Relaxed point defects in InN (P63mc)

Each is one defect in a periodic cell, named by the atoms that it adds and removes. Nearby atoms may have rearranged, and its site needn't be the most stable one. Unless it was free, the lattice is the bulk crystal's, which may come from another functional.

One interstitial In atom (In55N54, charge +3), loosely relaxed in r2SCAN:
109
Lattice="10.6155 0 0 5.3077 9.1933 0 0 0 17.2726" pbc="T T T"
In 5.312 3.055 0.016
In 8.845 3.05 0.016
In 7.075 6.116 0.018
In 1.756 1.007 1.035
N 0.06 0.022 2.096
N 3.458 0.027 2.09
N 1.763 2.966 2.091
N 3.532 6.11 2.147
N 10.604 6.109 2.147
N 12.376 9.175 2.146
N 5.327 3.062 2.167
N 8.812 3.063 2.167
N 7.071 6.08 2.168
In 7.069 2.018 2.904
In 5.296 5.091 2.905
In 8.84 5.089 2.909
In 12.375 5.1 2.885
In 10.615 8.147 2.885
In 14.135 8.146 2.888
In 3.651 2.096 3.016
In 10.485 2.095 3.02
In 7.068 8.014 3.02
N 12.384 5.083 5.026
N 10.603 8.167 5.025
N 14.165 8.167 5.027
N 3.539 2.033 5.112
N 7.077 2.026 5.053
N 10.615 2.034 5.115
N 5.304 5.098 5.054
N 8.849 5.098 5.057
N 7.078 8.16 5.115
In 1.769 1.01 5.829
In 5.322 1.002 5.808
In 8.83 1.002 5.809
In 3.538 4.092 5.808
In 7.075 4.073 5.78
In 10.614 4.093 5.81
In 5.293 7.129 5.809
In 8.861 7.129 5.81
In 12.384 7.139 5.76
N 5.31 1.014 7.95
N 7.082 4.08 7.932
N 12.391 7.145 7.921
N 1.776 1.016 7.972
N 8.856 1.014 7.951
N 3.54 4.079 7.951
N 10.626 4.079 7.952
N 5.314 7.149 7.951
N 8.852 7.149 7.952
In 7.083 0.001 8.642
In 5.316 3.061 8.649
In 8.848 3.061 8.648
In 3.549 6.12 8.643
In 7.082 6.119 8.648
In 10.617 6.12 8.644
In 1.775 3.059 8.671
In 5.313 9.187 8.67
In 8.853 9.187 8.67
N 7.089 0.018 10.8
N 1.781 3.067 10.832
N 5.323 3.067 10.807
N 8.854 3.068 10.806
N 3.565 6.121 10.801
N 7.089 6.124 10.806
N 10.614 6.121 10.802
N 5.318 9.192 10.83
N 8.86 9.191 10.831
In 12.397 7.151 11.41
In 1.781 1.021 11.512
In 5.32 1.034 11.501
In 8.858 1.035 11.501
In 3.56 4.081 11.502
In 7.088 4.085 11.505
In 10.616 4.08 11.502
In 5.331 7.144 11.502
In 8.847 7.143 11.502
N 12.387 7.145 13.562
N 1.773 1.014 13.697
N 5.308 1.025 13.692
N 8.854 1.027 13.694
N 3.548 4.073 13.693
N 7.079 4.079 13.68
N 10.611 4.07 13.695
N 5.324 7.141 13.694
N 8.837 7.14 13.694
In 12.386 5.139 14.261
In 10.648 8.147 14.26
In 14.127 8.148 14.256
In 3.537 2.034 14.374
In 7.081 2.046 14.381
In 10.627 2.032 14.379
In 5.319 5.096 14.382
In 8.84 5.095 14.381
In 7.081 8.174 14.38
N 12.376 5.274 16.436
N 10.761 8.066 16.435
N 13.998 8.069 16.43
N 3.469 1.993 16.63
N 7.076 2.036 16.564
N 10.695 1.982 16.645
N 5.312 5.093 16.565
N 8.834 5.088 16.565
N 7.073 8.252 16.647
In 12.394 3.353 17.07
In 9.109 9.043 17.072
In 15.655 9.026 17.07
In 7.073 0.009 17.265
In 3.556 6.104 17.266
In 10.586 6.102 17.267

One interstitial In atom (In55N54, charge +1), loosely relaxed in r2SCAN:
109
Lattice="10.6155 0 0 5.3077 9.1933 0 0 0 17.2726" pbc="T T T"
N 3.599 0.033 2.091
N 7.018 0.035 2.097
N 1.826 3.098 2.094
N 5.299 3.059 2.148
N 8.782 3.102 2.091
N 7.078 6.048 2.089
N 3.541 6.061 2.097
N 10.618 6.129 2.142
N 0.003 0.005 2.157
In 7.263 8.053 2.63
In 10.61 2.269 2.665
In 13.956 8.058 2.684
In 3.539 2.042 2.859
In 7.062 2.051 2.854
In 5.306 5.087 2.857
In 8.855 5.11 2.862
In 12.382 5.109 2.861
In 10.615 8.166 2.863
In 5.324 9.187 4.303
N 10.625 2.018 5.032
N 3.592 2.071 5.022
N 7.043 2.077 5.018
N 5.323 5.057 5.02
N 8.861 5.111 5.027
N 12.402 5.11 5.026
N 7.069 8.19 5.046
N 10.631 8.179 5.027
N 14.191 8.19 5.023
In 5.321 1.014 5.769
In 3.543 4.095 5.77
In 7.101 4.095 5.771
In 10.631 4.117 5.774
In 8.882 7.143 5.77
In 12.377 7.14 5.771
In 8.673 1.13 5.942
In 1.969 1.128 5.965
In 5.325 6.938 5.953
N 5.322 1.028 7.929
N 3.553 4.093 7.93
N 7.096 4.096 7.931
N 10.633 4.087 7.927
N 8.858 7.162 7.926
N 12.406 7.16 7.926
N 1.796 1.036 8.047
N 8.847 1.036 8.032
N 5.322 7.139 8.041
In 5.325 3.072 8.645
In 10.63 6.136 8.646
In 0.009 0.004 8.691
In 8.862 3.101 8.691
In 12.401 3.105 8.696
In 7.12 6.121 8.694
In 14.14 6.117 8.695
In 8.89 9.184 8.695
In 12.37 9.184 8.691
N 0.015 0.01 10.835
N 3.559 0.008 10.835
N 7.09 0.008 10.832
N 1.786 3.079 10.836
N 5.325 3.075 10.799
N 8.865 3.079 10.832
N 3.552 6.137 10.835
N 7.099 6.138 10.835
N 10.632 6.14 10.8
In 1.787 1.032 11.523
In 5.325 1.04 11.52
In 8.862 1.034 11.525
In 3.562 4.093 11.521
In 7.09 4.094 11.518
In 10.633 4.103 11.522
In 5.326 7.161 11.526
In 8.869 7.159 11.524
In 12.397 7.159 11.522
N 1.776 1.024 13.689
N 5.316 1.026 13.675
N 8.854 1.027 13.689
N 3.546 4.092 13.675
N 7.087 4.092 13.674
N 10.626 4.088 13.678
N 5.317 7.156 13.691
N 8.852 7.158 13.681
N 12.396 7.157 13.678
In 10.624 2.05 14.381
In 3.552 2.052 14.364
In 7.08 2.052 14.368
In 5.317 5.105 14.366
In 8.86 5.114 14.361
In 12.392 5.115 14.365
In 7.087 8.175 14.386
In 10.626 8.175 14.363
In 14.161 8.176 14.381
N 3.552 2.052 16.523
N 7.065 2.053 16.529
N 5.31 5.091 16.526
N 8.863 5.114 16.519
N 12.378 5.115 16.525
N 10.622 8.16 16.522
N 10.617 2.05 16.568
N 7.085 8.168 16.579
N 14.151 8.169 16.566
In 3.572 0.019 17.193
In 7.059 0.018 17.201
In 10.615 0.002 17.208
In 1.797 3.08 17.199
In 8.823 3.081 17.197
In 3.545 6.103 17.201
In 7.081 6.092 17.192
In 10.62 6.131 17.246
In 5.308 3.064 17.26

One interstitial In atom (In55N54, charge +2, atomic moments summing to 0.7 μB), loosely relaxed in r2SCAN:
109
Lattice="10.6155 0 0 5.3077 9.1933 0 0 0 17.2726" pbc="T T T"
In 5.312 3.055 0.014
In 8.847 3.051 0.015
In 7.075 6.119 0.016
In 10.588 6.104 -0.001
In 1.761 1.008 1.042
N 0.059 0.023 2.105
N 3.469 0.027 2.101
N 1.768 2.974 2.1
N 12.38 9.176 2.15
N 5.333 3.066 2.169
N 8.815 3.066 2.17
N 3.534 6.113 2.151
N 7.074 6.083 2.17
N 10.609 6.113 2.152
In 7.072 2.019 2.901
In 5.298 5.095 2.902
In 8.844 5.093 2.906
In 12.379 5.1 2.885
In 10.616 8.151 2.885
In 14.14 8.15 2.887
In 3.654 2.098 3.014
In 10.491 2.097 3.017
In 7.071 8.02 3.017
N 12.383 5.085 5.031
N 10.605 8.165 5.031
N 14.163 8.165 5.033
N 3.539 2.033 5.114
N 7.076 2.026 5.054
N 10.613 2.034 5.117
N 5.304 5.097 5.055
N 8.848 5.097 5.059
N 7.077 8.158 5.117
In 1.768 1.01 5.823
In 5.321 1 5.802
In 8.83 1 5.803
In 3.537 4.092 5.804
In 7.074 4.071 5.775
In 10.614 4.092 5.806
In 5.291 7.128 5.804
In 8.86 7.128 5.806
In 12.383 7.138 5.761
N 5.308 1.013 7.948
N 8.854 1.013 7.948
N 3.539 4.077 7.949
N 7.08 4.078 7.93
N 5.312 7.147 7.949
N 12.388 7.143 7.925
N 1.773 1.015 7.969
N 10.623 4.077 7.951
N 8.85 7.147 7.951
In 5.314 3.059 8.646
In 8.846 3.059 8.647
In 3.547 6.119 8.641
In 7.081 6.116 8.646
In 10.614 6.119 8.643
In 12.388 9.192 8.64
In 1.773 3.058 8.667
In 5.311 9.186 8.666
In 8.851 9.186 8.666
N 7.087 0.016 10.796
N 1.779 3.066 10.827
N 5.321 3.066 10.803
N 8.851 3.066 10.803
N 3.563 6.12 10.797
N 7.087 6.122 10.803
N 10.611 6.12 10.799
N 5.316 9.191 10.825
N 8.858 9.191 10.826
In 12.395 7.15 11.413
In 1.78 1.021 11.515
In 5.318 1.032 11.502
In 8.856 1.033 11.503
In 3.559 4.08 11.502
In 7.086 4.084 11.508
In 10.615 4.08 11.504
In 5.328 7.143 11.503
In 8.846 7.142 11.503
N 12.387 7.145 13.561
N 1.773 1.015 13.694
N 5.309 1.024 13.687
N 8.852 1.026 13.688
N 3.548 4.073 13.687
N 7.079 4.079 13.68
N 10.611 4.072 13.69
N 5.323 7.14 13.688
N 8.838 7.14 13.689
In 12.387 5.138 14.266
In 10.648 8.147 14.266
In 14.128 8.148 14.263
In 3.538 2.034 14.38
In 7.081 2.045 14.386
In 10.625 2.032 14.385
In 5.319 5.096 14.386
In 8.841 5.096 14.386
In 7.08 8.172 14.385
N 12.377 5.274 16.437
N 10.761 8.067 16.436
N 14 8.071 16.432
N 3.476 1.997 16.626
N 7.077 2.036 16.565
N 10.688 1.988 16.639
N 5.312 5.093 16.565
N 8.835 5.089 16.567
N 7.074 8.245 16.64
In 12.394 3.351 17.076
In 9.106 9.043 17.078
In 15.659 9.03 17.08
In 7.074 0.009 17.268
In 3.557 6.105 17.269

N in place of one In atom (In53N55, charge +2), loosely relaxed in r2SCAN:
108
Lattice="10.6155 0 0 5.3077 9.1933 0 0 0 17.2726" pbc="T T T"
In 10.615 0.14 0.037
In 8.967 2.995 0.042
In 1.87 3.125 0.014
In 7.098 6.146 0.015
N 1.877 3.131 2.109
N 3.533 0.045 2.161
N 5.422 3.102 2.155
N 10.643 6.11 2.161
N 3.619 6.211 2.155
N 7.112 6.164 2.188
N 12.34 9.172 2.169
N 10.431 0.558 2.458
N 9.236 2.62 2.458
In 3.546 2.12 2.825
In 12.444 5.082 2.827
In 7.029 1.967 2.927
In 5.337 5.13 2.89
In 8.91 5.123 2.9
In 10.56 8.147 2.881
In 7.109 8.246 2.9
In 14.057 8.171 2.927
N 10.075 1.73 3.095
N 10.423 1.933 4.422
N 3.493 2.048 5.003
N 5.268 5.094 5.044
N 8.782 5.081 5.023
N 12.357 5.079 5.004
N 7.015 8.144 5.023
N 10.563 8.151 5.04
N 7.014 2.031 5.059
N 14.103 8.135 5.059
In 1.723 1.005 5.609
In 10.569 4.068 5.609
In 8.709 0.949 5.765
In 5.22 0.994 5.773
In 3.503 4.075 5.767
In 7.016 4.078 5.785
In 5.263 7.116 5.785
In 8.794 7.131 5.769
In 12.309 7.101 5.773
N 1.705 1.034 7.788
N 10.584 4.038 7.787
N 5.273 1.018 7.922
N 8.833 1.024 7.887
N 3.516 4.084 7.924
N 7.051 4.084 7.932
N 5.283 7.145 7.933
N 8.809 7.138 7.916
N 12.354 7.138 7.922
In 3.487 0.001 8.609
In 5.282 3.062 8.648
In 8.824 3.067 8.625
In 12.353 3.057 8.597
In 10.582 6.098 8.61
In 14.128 6.125 8.649
In 12.348 9.183 8.636
In 15.906 9.189 8.625
In 7.045 6.121 8.665
N 3.533 0.004 10.779
N 7.087 0.014 10.785
N 10.622 0.014 10.782
N 5.312 3.072 10.803
N 8.854 3.076 10.781
N 12.377 3.068 10.764
N 7.073 6.135 10.821
N 10.61 6.134 10.779
N 14.156 6.141 10.803
In 1.773 1.03 11.509
In 5.314 1.029 11.502
In 8.853 1.034 11.505
In 3.536 4.093 11.492
In 7.084 4.088 11.519
In 10.617 4.096 11.509
In 5.306 7.169 11.519
In 8.841 7.155 11.529
In 12.387 7.165 11.501
N 1.8 1.026 13.681
N 5.345 1.03 13.679
N 8.877 1.042 13.68
N 3.553 4.098 13.661
N 7.097 4.089 13.696
N 10.631 4.115 13.682
N 8.841 7.15 13.73
N 5.318 7.171 13.696
N 12.406 7.182 13.678
In 3.574 2.06 14.377
In 7.113 2.052 14.411
In 10.652 2.067 14.367
In 5.321 5.119 14.38
In 8.858 5.094 14.439
In 12.413 5.134 14.377
In 7.07 8.194 14.436
In 10.629 8.183 14.391
In 14.176 8.201 14.409
N 3.614 2.063 16.539
N 10.717 2.103 16.537
N 12.436 5.166 16.538
N 7.157 2.054 16.621
N 5.345 5.132 16.556
N 10.617 8.175 16.569
N 14.202 8.238 16.619
N 8.872 5.061 16.669
N 7.05 8.222 16.664
In 3.562 0.042 17.265
In 5.366 3.094 17.256
In 10.66 6.133 17.266
In 3.589 6.167 17.257
In 12.378 9.191 17.27

N in place of one In atom (In53N55, charge -2), loosely relaxed in r2SCAN:
108
Lattice="10.6155 0 0 5.3077 9.1933 0 0 0 17.2726" pbc="T T T"
In 3.583 0.031 -0.001
In 5.367 3.106 0.008
In 3.599 6.163 0.004
In 10.665 6.156 0
N 10.642 0.054 2.03
N 8.905 3.062 2.034
N 1.794 3.079 2.144
N 7.107 6.148 2.147
N 3.567 0.018 2.159
N 7.097 0.012 2.151
N 5.345 3.087 2.165
N 10.646 6.146 2.159
N 3.575 6.15 2.162
In 7.124 2.059 2.835
In 8.876 5.103 2.832
In 7.087 8.201 2.833
In 14.192 8.204 2.834
In 3.569 2.061 2.864
In 10.643 2.059 2.854
In 5.338 5.126 2.88
In 12.415 5.124 2.864
In 10.638 8.185 2.876
N 3.54 2.049 5.032
N 7.085 2.046 5.011
N 10.613 2.041 5.017
N 5.311 5.109 5.047
N 8.852 5.1 5.009
N 12.391 5.104 5.032
N 7.074 8.179 5.01
N 10.618 8.174 5.04
N 14.161 8.176 5.01
In 1.771 1.024 5.752
In 5.307 1.025 5.752
In 8.842 1.018 5.751
In 3.537 4.085 5.766
In 7.083 4.081 5.752
In 10.618 4.084 5.753
In 8.844 7.148 5.753
In 12.387 7.147 5.753
In 5.307 7.157 5.752
N 1.74 1.015 7.92
N 5.265 1.005 7.923
N 8.812 1 7.919
N 3.514 4.069 7.939
N 7.068 4.067 7.922
N 10.599 4.058 7.922
N 5.288 7.149 7.921
N 8.834 7.139 7.937
N 12.351 7.117 7.924
In 5.293 3.046 8.636
In 7.054 6.113 8.635
In 14.133 6.121 8.636
In 12.341 9.165 8.627
In 8.832 3.037 8.652
In 12.36 3.045 8.672
In 10.588 6.084 8.684
In 8.798 9.186 8.682
In 15.895 9.191 8.652
N 10.561 0 10.816
N 5.288 3.04 10.798
N 8.819 3.016 10.817
N 7.038 6.106 10.795
N 14.125 6.121 10.797
N 12.288 9.135 10.774
N 3.428 0.001 10.877
N 12.361 3.04 10.853
N 10.564 6.019 10.883
In 5.249 0.998 11.518
In 3.536 4.083 11.512
In 7.062 4.066 11.508
In 5.283 7.148 11.508
In 8.8 7.121 11.541
In 12.337 7.108 11.518
In 1.646 1.038 11.647
In 8.755 0.966 11.55
In 10.576 3.954 11.64
N 8.728 0.953 13.644
N 5.205 1.007 13.688
N 3.595 4.123 13.679
N 7.09 4.06 13.677
N 8.8 7.122 13.709
N 12.32 7.069 13.686
N 5.289 7.178 13.677
N 1.4 1.478 14.04
N 10.792 3.54 14.023
In 7.067 1.991 14.354
In 3.544 2.119 14.445
In 8.883 5.02 14.395
In 5.369 5.147 14.394
In 12.439 5.071 14.438
In 10.581 8.152 14.393
In 14.1 8.188 14.354
In 7.019 8.261 14.382
N 11.053 2.301 14.607
N 10.691 2.094 15.965
N 7.107 2.056 16.542
N 8.895 5.139 16.544
N 7.126 8.205 16.535
N 14.178 8.196 16.541
N 3.585 2.083 16.598
N 5.358 5.139 16.559
N 12.439 5.128 16.592
N 10.645 8.191 16.562
In 0.038 0.048 17.109
In 8.903 3.079 17.114
In 7.106 0.02 17.262
In 1.796 3.082 17.256
In 7.124 6.163 17.258

N in place of one In atom (In53N55, charge +3, atomic moments summing to 0.7 μB), loosely relaxed in r2SCAN:
108
Lattice="10.6155 0 0 5.3077 9.1933 0 0 0 17.2726" pbc="T T T"
In 10.604 0.125 0.023
In 8.942 3.003 0.024
In 7.089 6.145 0.004
N 2.067 3.242 2.022
N 5.403 3.1 2.149
N 3.612 6.201 2.148
N 3.523 0.026 2.154
N 10.625 6.111 2.154
N 7.105 6.154 2.177
N 12.343 9.174 2.162
N 10.452 0.573 2.439
N 9.257 2.64 2.439
In 3.624 2.048 2.872
In 7.036 1.967 2.921
In 5.339 5.131 2.898
In 8.896 5.121 2.909
In 12.427 5.187 2.872
In 10.565 8.148 2.884
In 7.106 8.221 2.91
In 14.064 8.181 2.922
N 10.101 1.75 3.077
N 10.446 1.949 4.405
N 3.485 2.041 5.016
N 7.02 2.033 5.048
N 5.263 5.087 5.044
N 8.778 5.08 5.026
N 12.35 5.07 5.015
N 7.015 8.135 5.027
N 10.566 8.148 5.037
N 14.111 8.135 5.049
In 1.726 0.982 5.648
In 10.555 4.074 5.643
In 5.233 0.988 5.784
In 8.715 0.95 5.766
In 3.505 4.073 5.785
In 7.014 4.076 5.796
In 5.262 7.108 5.796
In 8.797 7.127 5.779
In 12.314 7.109 5.785
N 1.709 1.029 7.81
N 10.587 4.037 7.806
N 5.276 1.016 7.924
N 8.836 1.022 7.885
N 3.516 4.079 7.931
N 7.051 4.08 7.937
N 5.285 7.14 7.937
N 8.812 7.135 7.92
N 12.359 7.134 7.925
In 8.823 3.062 8.633
In 12.356 3.054 8.614
In 10.585 6.099 8.622
In 8.802 9.188 8.622
In 12.353 9.18 8.64
In 15.905 9.183 8.633
In 5.284 3.059 8.658
In 7.048 6.118 8.672
In 14.132 6.12 8.658
N 3.534 0.002 10.787
N 7.085 0.012 10.788
N 10.62 0.012 10.787
N 5.31 3.07 10.81
N 8.852 3.074 10.787
N 12.375 3.066 10.776
N 7.073 6.134 10.826
N 10.61 6.134 10.787
N 14.154 6.14 10.81
In 1.772 1.026 11.51
In 5.313 1.027 11.503
In 8.85 1.031 11.504
In 3.534 4.091 11.495
In 7.083 4.087 11.52
In 10.615 4.096 11.51
In 5.305 7.167 11.52
In 8.839 7.153 11.531
In 12.386 7.163 11.503
N 1.795 1.028 13.687
N 5.339 1.03 13.684
N 8.867 1.042 13.681
N 3.548 4.099 13.669
N 7.091 4.09 13.699
N 10.626 4.117 13.688
N 5.313 7.173 13.698
N 8.836 7.151 13.733
N 12.401 7.185 13.684
In 10.641 2.065 14.344
In 3.571 2.059 14.364
In 7.106 2.054 14.401
In 5.318 5.122 14.373
In 8.851 5.097 14.43
In 12.407 5.14 14.364
In 7.065 8.193 14.429
In 10.622 8.184 14.386
In 14.171 8.203 14.4
N 3.608 2.061 16.547
N 10.689 2.093 16.529
N 12.427 5.169 16.546
N 7.146 2.052 16.617
N 5.336 5.131 16.555
N 10.61 8.176 16.567
N 14.189 8.237 16.616
N 8.864 5.064 16.665
N 7.042 8.221 16.663
In 1.839 3.112 17.16
In 5.365 3.097 17.244
In 3.588 6.173 17.243
In 3.555 0.031 17.256
In 10.643 6.139 17.256
In 12.37 9.192 17.261

N in place of one In atom (In53N55, charge +1, atomic moments summing to 0.8 μB), loosely relaxed in r2SCAN:
108
Lattice="10.6155 0 0 5.3077 9.1933 0 0 0 17.2726" pbc="T T T"
In 3.56 0.043 0.002
In 7.072 0.003 0.016
In 1.871 3.13 0.021
In 5.371 3.095 -0.001
In 10.658 6.136 0.002
In 3.589 6.177 -0.001
In 7.1 6.151 0.026
In 10.621 0.157 0.088
In 8.979 3.001 0.089
N 1.889 3.138 2.113
N 3.524 0.038 2.165
N 5.429 3.095 2.164
N 10.636 6.101 2.165
N 3.62 6.223 2.164
N 7.121 6.162 2.196
N 12.318 9.155 2.177
N 10.431 0.528 2.443
N 9.201 2.625 2.449
In 3.555 2.114 2.83
In 12.45 5.093 2.832
In 7.065 1.963 2.932
In 5.337 5.129 2.888
In 8.915 5.063 2.889
In 10.551 8.137 2.884
In 14.087 8.21 2.927
In 7.07 8.267 2.891
N 10.175 1.796 3.044
N 10.439 1.946 4.439
N 3.496 2.042 5.009
N 5.272 5.093 5.048
N 8.783 5.067 5.02
N 12.358 5.08 5.009
N 7.008 8.146 5.022
N 10.549 8.138 5.047
N 7.001 2.016 5.075
N 14.09 8.129 5.071
In 1.701 1.02 5.58
In 10.576 4.037 5.58
In 8.755 0.974 5.724
In 5.222 0.985 5.77
In 3.504 4.071 5.76
In 7.017 4.061 5.777
In 5.253 7.12 5.777
In 8.779 7.116 5.755
In 12.309 7.104 5.768
N 1.702 1.031 7.775
N 10.584 4.033 7.774
N 5.267 1.01 7.927
N 8.83 1.019 7.877
N 3.517 4.08 7.924
N 7.05 4.078 7.933
N 5.283 7.141 7.933
N 8.804 7.131 7.912
N 12.35 7.132 7.926
In 5.282 3.053 8.643
In 8.827 3.057 8.614
In 12.351 3.052 8.585
In 10.578 6.089 8.599
In 14.126 6.122 8.643
In 8.787 9.188 8.599
In 12.354 9.182 8.622
In 15.901 9.19 8.613
In 7.043 6.114 8.66
N 3.529 0.002 10.775
N 7.085 0.014 10.781
N 10.619 0.013 10.778
N 5.31 3.07 10.802
N 8.852 3.074 10.778
N 12.374 3.067 10.758
N 7.07 6.133 10.821
N 10.607 6.133 10.775
N 14.154 6.14 10.802
In 1.77 1.029 11.507
In 5.312 1.026 11.498
In 8.851 1.033 11.505
In 3.533 4.091 11.49
In 7.083 4.085 11.52
In 10.615 4.096 11.507
In 5.303 7.169 11.519
In 8.839 7.154 11.528
In 12.384 7.165 11.498
N 1.796 1.03 13.68
N 5.344 1.033 13.677
N 8.875 1.046 13.68
N 3.55 4.101 13.66
N 7.095 4.091 13.697
N 10.628 4.118 13.679
N 5.315 7.175 13.696
N 8.837 7.153 13.728
N 12.407 7.188 13.676
In 3.572 2.062 14.381
In 7.112 2.055 14.425
In 10.649 2.072 14.379
In 5.318 5.123 14.387
In 8.856 5.097 14.447
In 12.41 5.139 14.38
In 7.066 8.199 14.446
In 10.627 8.186 14.395
In 14.176 8.208 14.425
N 3.617 2.065 16.539
N 10.718 2.11 16.539
N 12.437 5.174 16.538
N 7.167 2.061 16.628
N 5.344 5.136 16.56
N 10.618 8.179 16.567
N 14.21 8.25 16.626
N 8.871 5.062 16.666
N 7.045 8.227 16.664

N in place of one In atom (In53N55, charge -1, atomic moments summing to 0.7 μB), loosely relaxed in r2SCAN:
108
Lattice="10.6155 0 0 5.3077 9.1933 0 0 0 17.2726" pbc="T T T"
In 3.589 0.032 0.005
In 5.371 3.108 0.012
In 3.6 6.162 0.004
In 10.667 6.159 0.004
N 10.64 0.051 2.033
N 8.902 3.06 2.036
N 1.789 3.076 2.135
N 3.566 0.016 2.163
N 7.095 0.011 2.153
N 5.344 3.086 2.169
N 3.573 6.147 2.164
N 7.106 6.147 2.153
N 10.643 6.144 2.162
In 7.122 2.057 2.837
In 8.875 5.102 2.834
In 7.087 8.2 2.835
In 14.189 8.201 2.832
In 3.566 2.06 2.86
In 10.641 2.057 2.854
In 5.337 5.125 2.881
In 12.413 5.122 2.861
In 10.637 8.184 2.877
N 3.537 2.049 5.03
N 7.082 2.045 5.016
N 10.612 2.039 5.019
N 8.851 5.101 5.014
N 12.389 5.102 5.031
N 7.075 8.178 5.015
N 10.617 8.172 5.043
N 14.159 8.174 5.012
N 5.312 5.11 5.05
In 1.77 1.023 5.752
In 5.302 1.024 5.751
In 8.841 1.016 5.751
In 3.538 4.085 5.762
In 7.082 4.081 5.752
In 10.617 4.083 5.752
In 8.845 7.148 5.756
In 12.385 7.144 5.751
In 5.307 7.157 5.752
N 1.741 1.015 7.922
N 5.262 1.006 7.925
N 8.811 0.998 7.921
N 3.52 4.073 7.937
N 7.069 4.068 7.923
N 10.599 4.058 7.923
N 5.29 7.15 7.924
N 8.836 7.141 7.944
N 12.35 7.116 7.925
In 5.294 3.047 8.637
In 8.833 3.037 8.649
In 7.055 6.114 8.636
In 14.135 6.122 8.636
In 12.338 9.165 8.628
In 12.367 3.048 8.659
In 10.589 6.083 8.684
In 8.797 9.187 8.683
In 15.896 9.192 8.651
N 10.567 0.006 10.816
N 1.762 3.05 10.84
N 5.294 3.042 10.799
N 8.824 3.019 10.816
N 7.041 6.108 10.796
N 14.128 6.128 10.798
N 12.289 9.138 10.776
N 3.426 0.004 10.885
N 10.566 6.016 10.887
In 5.251 1.002 11.524
In 3.545 4.09 11.513
In 7.065 4.067 11.507
In 8.802 7.12 11.542
In 12.339 7.11 11.523
In 5.285 7.151 11.508
In 8.757 0.969 11.552
In 1.647 1.054 11.631
In 10.588 3.947 11.62
N 8.724 0.951 13.644
N 5.198 1.009 13.691
N 3.592 4.127 13.679
N 7.092 4.062 13.676
N 8.8 7.117 13.712
N 12.316 7.066 13.687
N 5.293 7.182 13.676
N 1.401 1.478 14.009
N 10.762 3.533 13.984
In 7.065 1.991 14.36
In 8.869 5.018 14.415
In 5.365 5.147 14.396
In 12.425 5.063 14.435
In 7.018 8.244 14.401
In 10.582 8.153 14.397
In 14.098 8.185 14.358
In 3.541 2.126 14.455
N 11.036 2.29 14.572
N 10.71 2.105 15.946
N 7.107 2.056 16.542
N 7.129 8.208 16.544
N 14.178 8.194 16.541
N 3.591 2.082 16.602
N 5.361 5.141 16.558
N 8.899 5.136 16.555
N 12.438 5.133 16.587
N 10.646 8.191 16.562
In 0.035 0.05 17.109
In 8.906 3.071 17.115
In 1.805 3.087 17.245
In 7.107 0.019 17.264
In 7.124 6.162 17.266

In in place of one N atom (In55N53, charge +2, atomic moments summing to 1.3 μB), loosely relaxed in r2SCAN:
108
Lattice="10.6155 0 0 5.3077 9.1933 0 0 0 17.2726" pbc="T T T"
In 5.272 3.053 0.011
In 3.518 6.09 0.01
In 7.062 6.111 0.021
In 10.594 6.13 0.002
In 8.842 9.164 0.002
In 10.341 1.864 1.851
N 8.653 3.133 1.982
N 5.281 8.963 1.972
N 5.247 3.042 2.173
N 7.061 6.103 2.18
N 10.585 6.116 2.167
N 14.115 6.068 2.172
N 8.827 9.16 2.167
N 12.379 9.18 2.158
N 12.266 2.986 2.311
In 14.126 8.119 2.85
In 3.532 1.984 2.889
In 7.029 2.03 2.852
In 5.292 5.084 2.88
In 8.831 5.085 2.882
In 12.339 5.122 2.89
In 7.06 8.146 2.877
In 10.607 8.159 2.871
In 11.086 2.34 4.366
N 7.114 2.077 5.027
N 5.301 5.099 5.048
N 7.106 8.117 5.047
N 10.651 8.197 5.044
N 14.202 8.176 5.022
N 3.581 2.038 5.072
N 8.814 5.17 5.054
N 12.418 5.166 5.071
In 5.367 1.03 5.791
In 8.76 0.96 5.796
In 3.549 4.092 5.798
In 7.075 4.117 5.782
In 5.331 7.126 5.78
In 8.889 7.184 5.789
In 12.421 7.21 5.793
In 2.014 0.825 5.982
In 10.585 4.439 5.99
N 5.344 1.041 7.946
N 8.893 1.053 7.922
N 3.547 4.094 7.949
N 7.097 4.101 7.939
N 5.326 7.163 7.937
N 8.88 7.177 7.953
N 12.414 7.181 7.95
N 1.819 1.016 8.066
N 10.633 4.144 8.069
In 7.101 6.146 8.65
In 3.609 0.003 8.731
In 7.11 0.026 8.677
In 1.796 3.085 8.702
In 5.324 3.088 8.663
In 8.849 3.088 8.689
In 3.562 6.136 8.661
In 10.646 6.202 8.737
In 5.324 9.187 8.691
N 0.008 0.009 10.839
N 7.101 0.019 10.828
N 5.316 3.079 10.816
N 8.856 3.073 10.839
N 3.55 6.136 10.814
N 7.093 6.143 10.802
N 3.549 0.02 10.863
N 1.784 3.079 10.852
N 10.632 6.138 10.866
In 1.771 1.041 11.548
In 5.324 1.041 11.528
In 3.556 4.101 11.542
In 7.081 4.106 11.514
In 5.322 7.149 11.516
In 8.856 7.163 11.517
In 12.405 7.162 11.528
In 8.869 1.039 11.554
In 10.628 4.087 11.55
N 1.745 1.028 13.728
N 5.28 1.009 13.683
N 8.844 1.019 13.728
N 3.537 4.084 13.71
N 7.072 4.086 13.68
N 10.61 4.058 13.729
N 5.306 7.141 13.682
N 12.362 7.13 13.682
N 8.861 7.157 13.658
In 8.84 5.132 14.344
In 14.129 8.141 14.347
In 7.096 8.15 14.341
In 3.53 2.041 14.403
In 7.04 2.034 14.351
In 5.31 5.105 14.406
In 12.38 5.099 14.403
In 10.611 8.167 14.401
In 10.602 2.032 14.454
N 6.986 2.004 16.508
N 8.829 5.171 16.5
N 7.134 8.11 16.496
N 14.078 8.099 16.505
N 3.51 2.017 16.585
N 5.295 5.091 16.577
N 12.354 5.087 16.585
N 10.607 8.161 16.567
N 10.556 1.997 16.76
In 8.656 3.161 17.078
In 5.303 8.961 17.069
In 1.807 3.081 17.266
In 12.372 9.178 17.26
